Relaxed point defects in ScSi3 (Cmcm)

Each is one defect in a periodic cell, named by the atoms that it adds and removes. Nearby atoms may have rearranged, and its site needn't be the most stable one. Unless it was free, the lattice is the bulk crystal's, which may come from another functional.

One interstitial H atom (HSc10Si30), relaxed in r2SCAN with the lattice free:
41
Lattice="3.7157 -0.0006 7.3814 -3.7229 0.001 11.0757 5.5747 -9.7498 11.0718" pbc="T T T"
Si 1.874 -0.75 4.625
Si 1.858 -3.698 6.466
Sc -0.004 -1.611 6.461
Si 3.709 -6.073 8.33
Si 3.721 -3.702 8.303
Si -1.857 -0.761 8.315
Si 1.855 -0.748 8.303
Sc 0.006 -1.612 10.15
Si 1.848 -3.701 10.153
Sc 3.701 -1.64 10.15
Sc 5.566 -8.161 11.991
Si 3.712 -6.081 11.994
Si 0.003 -3.706 12.001
Si 3.718 -3.705 12.001
Si -1.844 -0.758 11.995
Si 1.857 -0.76 11.999
Si 1.873 -6.073 13.843
Si 5.584 -6.079 13.839
Si 1.853 -3.699 13.845
Sc -0.003 -1.628 13.85
Sc 5.566 -8.161 15.696
Si 3.711 -6.083 15.7
Si 0.006 -3.7 15.7
Si 3.724 -3.703 15.689
Si 3.727 -9.052 17.538
Si 7.426 -9.023 17.537
Si 5.587 -6.076 17.539
Si 1.905 -6.02 17.537
Si 1.845 -3.653 17.538
Sc -0.006 -1.605 17.546
Sc 1.848 -8.155 19.375
Sc 5.57 -8.166 19.387
Si 3.709 -6.085 19.378
Si 3.716 -9.036 21.223
Si 7.432 -9.044 21.228
Si 1.862 -6.067 21.233
Si 1.847 -3.694 21.23
Sc 5.566 -8.156 23.076
Si 3.705 -6.073 23.053
Si 3.618 -9.083 24.917
H 4.801 -7.922 24.919

One interstitial He atom (HeSc18Si54), relaxed in r2SCAN with the lattice free:
73
Lattice="0 0 -11.1409 5.6325 9.6521 0 22.5301 19.3043 0" pbc="T T T"
He 3.755 5.761 -10.212
Si 6.121 6.009 -10.212
Si 7.516 8.917 -10.212
Sc 9.388 11.246 -10.212
Si 11.27 13.326 -10.212
Si 15.02 13.292 -10.212
Si 15.02 15.668 -10.212
Si 20.653 18.532 -10.212
Si 16.891 18.569 -10.212
Sc 18.774 20.866 -10.212
Sc 22.531 20.866 -10.212
Si 24.402 22.978 -10.212
Si 23.919 25.313 -10.212
Si 3.755 3.695 -8.354
Sc 5.64 8.064 -8.356
Si 7.506 10.369 -8.356
Si 11.269 10.369 -8.356
Si 13.171 13.266 -8.351
Sc 18.768 17.716 -8.356
Si 20.653 20.01 -8.366
Si 22.501 22.918 -8.351
Sc 9.388 8.081 -8.345
Si 13.178 15.637 -8.252
Si 16.862 15.637 -8.252
Si 3.755 6.026 -7.871
Si 5.737 5.97 -6.467
Si 7.509 8.906 -6.5
Sc 9.388 11.22 -6.51
Si 11.275 13.254 -6.474
Si 15.02 13.261 -6.496
Si 15.02 15.634 -6.472
Si 16.899 18.558 -6.5
Si 20.653 18.561 -6.502
Sc 18.777 20.853 -6.497
Sc 22.528 20.853 -6.497
Si 24.398 22.906 -6.474
Si 24.304 25.274 -6.467
Si 3.755 3.65 -4.642
Si 3.755 6.022 -4.642
Sc 5.643 8.08 -4.642
Sc 9.388 8.072 -4.642
Si 7.516 10.376 -4.642
Si 11.259 10.376 -4.642
Si 13.137 13.275 -4.642
Si 13.163 15.651 -4.642
Si 16.877 15.651 -4.642
Sc 18.764 17.732 -4.642
Si 20.653 20.022 -4.642
Si 22.536 22.927 -4.642
Si 5.737 5.97 -2.817
Si 7.509 8.906 -2.784
Sc 9.388 11.22 -2.774
Si 11.275 13.254 -2.81
Si 15.02 13.261 -2.788
Si 15.02 15.634 -2.812
Si 16.899 18.558 -2.784
Si 20.653 18.561 -2.782
Sc 18.777 20.853 -2.787
Sc 22.528 20.853 -2.787
Si 24.398 22.906 -2.81
Si 24.304 25.274 -2.817
Si 3.755 6.026 -1.413
Si 13.178 15.637 -1.032
Si 16.862 15.637 -1.032
Si 3.755 3.695 -0.93
Sc 5.64 8.064 -0.928
Sc 9.388 8.081 -0.939
Si 7.506 10.369 -0.928
Si 11.269 10.369 -0.928
Si 13.171 13.266 -0.933
Sc 18.768 17.716 -0.928
Si 20.653 20.01 -0.918
Si 22.501 22.918 -0.933

One interstitial N atom (NSc18Si54), relaxed in r2SCAN with the lattice free:
73
Lattice="0 0 -11.1333 5.5681 9.7287 0 22.2723 19.4574 0" pbc="T T T"
Si 5.566 5.929 -10.211
N 5.566 8.828 -10.211
Si 7.35 9.043 -10.211
Sc 9.271 11.33 -10.211
Si 11.134 13.327 -10.211
Si 14.84 13.41 -10.211
Si 14.876 15.776 -10.211
Si 16.702 18.705 -10.211
Si 20.486 18.772 -10.211
Sc 22.27 21.037 -10.211
Sc 18.565 21.058 -10.211
Si 24.132 23.139 -10.211
Si 24.096 25.505 -10.211
Si 3.706 3.681 -8.357
Si 3.728 6.051 -8.371
Sc 9.235 8.126 -8.363
Si 11.134 10.446 -8.36
Si 12.993 13.41 -8.357
Si 12.972 15.78 -8.371
Si 16.702 15.796 -8.355
Sc 18.6 17.855 -8.363
Si 22.27 23.154 -8.356
Si 7.464 10.534 -8.307
Si 20.372 20.262 -8.307
Sc 5.566 8.114 -8.199
Si 5.566 5.992 -6.464
Si 7.448 9.046 -6.473
Sc 9.292 11.32 -6.496
Si 11.134 13.375 -6.488
Si 14.841 13.411 -6.508
Si 14.857 15.781 -6.5
Si 16.702 18.716 -6.518
Si 20.387 18.774 -6.473
Sc 18.544 21.049 -6.496
Sc 22.27 21.069 -6.495
Si 24.131 23.14 -6.508
Si 24.114 25.51 -6.5
Si 3.688 3.682 -4.644
Si 3.697 6.051 -4.644
Sc 5.566 8.138 -4.644
Sc 9.287 8.128 -4.644
Si 11.134 10.435 -4.644
Si 7.437 10.511 -4.644
Si 13.012 13.411 -4.644
Si 13.003 15.78 -4.644
Si 16.702 15.779 -4.644
Sc 18.548 17.857 -4.644
Si 20.398 20.24 -4.644
Si 22.27 23.142 -4.644
Si 5.566 5.992 -2.825
Si 7.448 9.046 -2.816
Sc 9.292 11.32 -2.792
Si 11.134 13.375 -2.801
Si 14.841 13.411 -2.78
Si 14.857 15.781 -2.788
Si 16.702 18.716 -2.771
Si 20.387 18.774 -2.816
Sc 18.544 21.049 -2.792
Sc 22.27 21.069 -2.793
Si 24.131 23.14 -2.78
Si 24.114 25.51 -2.788
Sc 5.566 8.114 -1.089
Si 7.464 10.534 -0.982
Si 20.372 20.262 -0.982
Si 3.706 3.681 -0.932
Si 3.728 6.051 -0.918
Sc 9.235 8.126 -0.926
Si 11.134 10.446 -0.929
Si 12.993 13.41 -0.932
Si 12.972 15.78 -0.918
Si 16.702 15.796 -0.933
Sc 18.6 17.855 -0.926
Si 22.27 23.154 -0.933

One interstitial O atom (OSc18Si54), relaxed in r2SCAN with the lattice free:
73
Lattice="-0.0131 0.001 -11.0952 -5.6125 -9.7072 -0.0057 -0.0316 19.4332 -0.002" pbc="T T T"
O -2.907 12.962 -10.695
Si -4.275 -5.67 -10.256
Si -3.657 -3.472 -10.169
Si -5.612 -0.717 -10.173
Si -1.866 -0.716 -10.173
Sc -3.738 1.586 -10.173
Sc -0.051 1.576 -10.179
Si -5.57 3.694 -10.199
Si -1.92 3.685 -10.159
Si -5.579 6.069 -10.185
Si -1.914 6.052 -10.17
Si -3.777 8.975 -10.172
Sc -1.857 11.226 -10.139
Si -5.622 -3.64 -8.295
Sc -3.74 -1.554 -8.295
Si -5.597 0.738 -8.309
Si -1.871 0.736 -8.314
Si -3.794 3.679 -8.317
Si -0.038 3.672 -8.288
Si -3.759 6.051 -8.305
Sc -5.643 8.125 -8.323
Sc -1.882 8.132 -8.32
Si -3.782 10.444 -8.333
Si -1.924 15.753 -8.337
Si -1.534 13.417 -8.199
Sc -5.604 -8.116 -6.467
Si -3.723 -6.049 -6.455
Si -3.712 -3.683 -6.484
Si -5.614 -0.73 -6.473
Si -1.855 -0.729 -6.464
Sc -3.722 1.587 -6.471
Si -1.893 6.039 -6.482
Si -5.617 6.053 -6.463
Si -3.764 8.99 -6.476
Sc -1.885 11.309 -6.489
Si -5.565 3.677 -6.387
Si -1.866 3.67 -6.413
Si -5.591 -6.013 -4.632
Si -5.609 -3.647 -4.607
Sc -3.733 -1.583 -4.625
Si -5.611 0.745 -4.632
Si -1.851 0.741 -4.622
Si -3.736 3.698 -4.605
Si -3.738 6.075 -4.631
Sc -5.633 8.129 -4.624
Sc -1.875 8.137 -4.638
Si -3.758 10.459 -4.626
Si -1.908 13.4 -4.611
Si -1.885 15.769 -4.634
Si -5.557 3.66 -2.854
Sc -5.587 -8.109 -2.767
Si -3.692 -6.046 -2.808
Si -3.74 -3.677 -2.769
Si -5.62 -0.723 -2.778
Si -1.85 -0.728 -2.782
Sc -3.736 1.587 -2.776
Si -1.88 3.672 -2.831
Si -1.883 6.05 -2.795
Si -3.745 8.961 -2.799
Sc -1.87 11.31 -2.775
Si -0.046 15.734 -2.768
Sc -3.738 -1.537 -0.956
Si -0.194 3.697 -0.954
Si -0.018 6.083 -0.999
Si -1.863 0.739 -0.934
Si -5.61 0.754 -0.929
Si -3.745 3.676 -0.942
Si -3.747 6.045 -0.942
Sc -5.63 8.123 -0.942
Sc -1.875 8.13 -0.928
Si -3.759 10.382 -0.944
Si -1.81 13.424 -0.913
Si -1.909 15.791 -0.94

One interstitial C atom (CSc18Si54), relaxed in r2SCAN with the lattice free:
73
Lattice="0 0 -11.0357 -5.6448 -9.6272 0 0 19.2544 0" pbc="T T T"
Si -3.761 -5.997 -10.51
Si -5.611 3.593 -10.193
Si -1.912 3.593 -10.193
Sc -5.636 -8.103 -10.073
Si -3.761 -3.68 -10.093
Si -5.638 -0.765 -10.123
Si -1.885 -0.765 -10.123
Sc -3.761 1.522 -10.144
Si -5.626 5.958 -10.123
Si -1.897 5.958 -10.123
Sc -1.887 11.152 -10.073
Si -3.761 9.055 -9.911
Si -5.606 -3.683 -8.283
Sc -3.761 -1.594 -8.283
Si -5.624 0.704 -8.283
Si -1.899 0.704 -8.283
Si -3.761 3.581 -8.283
Si -0.413 3.639 -8.283
Si -3.761 5.95 -8.283
Sc -1.853 8.009 -8.283
C -3.761 10.31 -8.283
Si -3.761 12.251 -8.283
Si -1.465 13.266 -8.283
Si -1.917 15.572 -8.283
Sc -0.025 17.636 -8.283
Si -3.761 9.055 -6.655
Sc -5.636 -8.103 -6.493
Si -3.761 -3.68 -6.473
Sc -1.887 11.152 -6.493
Si -5.638 -0.765 -6.443
Si -1.885 -0.765 -6.443
Sc -3.761 1.522 -6.422
Si -5.611 3.593 -6.373
Si -1.912 3.593 -6.373
Si -5.626 5.958 -6.443
Si -1.897 5.958 -6.443
Si -3.761 -5.997 -6.056
Sc -3.761 -1.601 -4.601
Si -1.871 0.708 -4.606
Si -3.761 3.625 -4.562
Si -0.057 3.604 -4.583
Si -3.761 5.992 -4.616
Si -0.012 5.979 -4.584
Sc -5.625 8.057 -4.638
Sc -1.898 8.057 -4.638
Si -3.761 10.347 -4.64
Si -0.006 10.335 -4.606
Si -1.821 13.231 -4.583
Si -1.865 15.606 -4.584
Si -3.761 -6.041 -2.765
Si -3.761 -3.681 -2.765
Si -1.859 -0.775 -2.765
Sc -3.761 1.525 -2.765
Sc -0.001 1.524 -2.765
Si -5.611 3.595 -2.765
Si -1.912 3.595 -2.765
Si -1.852 5.97 -2.765
Si -3.761 8.871 -2.765
Si -0.019 8.852 -2.765
Sc -1.877 11.151 -2.765
Si -0.026 15.597 -2.765
Si -3.761 3.625 -0.968
Sc -3.761 -1.601 -0.929
Si -1.871 0.708 -0.924
Si -0.057 3.604 -0.947
Si -3.761 5.992 -0.914
Si -0.012 5.979 -0.946
Sc -5.625 8.057 -0.892
Sc -1.898 8.057 -0.892
Si -3.761 10.347 -0.89
Si -0.006 10.335 -0.924
Si -1.821 13.231 -0.947
Si -1.865 15.606 -0.946
